Relaxed structures: Pm-3m LuMg(110) on Pm-3m ZrRu(110)

3 cells of LuMg(110) on 4 of ZrRu(110), with [1-11] along [001]; the film is strained by +1.3% and +1.3% in the plane and −0.5% along its normal. The learned potential PET-MAD placed the film on the substrate, for up to three pairs of terminations. DFT then relaxed up to 6 Å on each side of the interface, with the rest of the substrate held and the rest of the film rigid, and the same atoms of each slab alone.

The interface (15 Lu, 15 Mg, 20 Ru and 20 Zr atoms), relaxed in r2SCAN+rVV10:
70
Lattice="6.5082 0 0 0 9.204 0 0 0 35.84" pbc="T T F"
Zr 0.007 0 6.855
Zr 3.261 0 6.855
Zr 0.007 4.602 6.855
Zr 3.261 4.602 6.855
Ru 1.634 2.298 7.103
Ru 4.888 2.298 7.103
Ru 1.634 6.9 7.103
Ru 4.888 6.9 7.103
Zr 0.006 2.301 9.171
Zr 3.26 2.301 9.171
Ru 1.627 4.6 9.19
Ru 4.881 4.6 9.19
Zr 0.006 6.904 9.171
Zr 3.26 6.904 9.171
Ru 1.627 9.202 9.19
Ru 4.881 9.202 9.19
Zr 0 0 11.509
Zr 3.254 0 11.509
Ru 1.627 2.301 11.509
Ru 4.881 2.301 11.509
Zr 0 4.602 11.509
Zr 3.254 4.602 11.509
Ru 1.627 6.903 11.509
Ru 4.881 6.903 11.509
Ru 1.626 0 13.819
Ru 4.88 0 13.818
Zr 0.002 2.286 13.808
Zr 3.255 2.276 13.816
Ru 1.627 4.602 13.788
Ru 4.881 4.602 13.796
Zr 3.251 6.918 13.808
Zr 6.506 6.928 13.816
Zr 3.267 4.567 16.042
Zr 6.496 4.637 16.043
Ru 1.634 2.309 16.056
Ru 4.927 2.284 16.085
Ru 1.618 6.895 16.055
Ru 4.833 6.919 16.083
Zr 6.503 0.004 16.154
Zr 3.255 9.2 16.154
Lu 0.193 2.739 18.434
Mg 3.43 2.768 18.435
Mg 6.327 6.439 18.434
Lu 3.057 6.465 18.431
Mg 1.623 9.202 18.791
Lu 4.876 0.002 18.92
Mg 1.618 4.608 21.028
Lu 4.873 4.606 21.103
Lu 2.773 1.541 21.34
Mg 6.03 1.576 21.344
Mg 3.707 7.637 21.342
Lu 0.456 7.673 21.342
Mg 1.615 0.005 23.852
Lu 4.869 0.005 23.852
Lu 0.53 3.073 23.852
Mg 3.784 3.073 23.852
Lu 2.7 6.141 23.852
Mg 5.954 6.141 23.852
Mg 5.963 1.537 26.376
Mg 1.624 4.605 26.376
Mg 3.794 7.673 26.376
Lu 2.702 1.536 26.479
Lu 4.871 4.604 26.479
Lu 0.533 7.672 26.479
Lu 4.874 0.006 28.865
Lu 0.535 3.074 28.865
Lu 2.705 6.142 28.865
Mg 1.622 0.006 29.057
Mg 3.791 3.074 29.057
Mg 5.961 6.142 29.057

The strained slab of Pm-3m LuMg(110) alone (15 Lu and 15 Mg atoms), relaxed in r2SCAN+rVV10:
30
Lattice="6.5082 0 0 0 9.204 0 0 0 24" pbc="T T F"
Mg 1.607 0.006 6.706
Mg 3.776 3.074 6.705
Mg 5.944 6.141 6.706
Lu 4.861 0.006 6.971
Lu 0.522 3.074 6.972
Lu 2.69 6.141 6.972
Lu 2.692 1.538 9.335
Lu 4.861 4.606 9.335
Lu 0.522 7.674 9.335
Mg 5.947 1.538 9.48
Mg 1.608 4.606 9.48
Mg 3.777 7.674 9.479
Mg 1.602 0.008 12.013
Lu 4.856 0.008 12.013
Lu 0.517 3.076 12.013
Mg 3.771 3.076 12.013
Lu 2.687 6.144 12.013
Mg 5.941 6.144 12.013
Mg 5.95 1.54 14.537
Mg 1.611 4.608 14.537
Mg 3.781 7.676 14.537
Lu 2.689 1.539 14.64
Lu 4.858 4.607 14.64
Lu 0.52 7.675 14.64
Lu 4.861 0.009 17.026
Lu 0.522 3.077 17.026
Lu 2.692 6.145 17.026
Mg 1.609 0.009 17.218
Mg 3.779 3.077 17.218
Mg 5.948 6.145 17.218
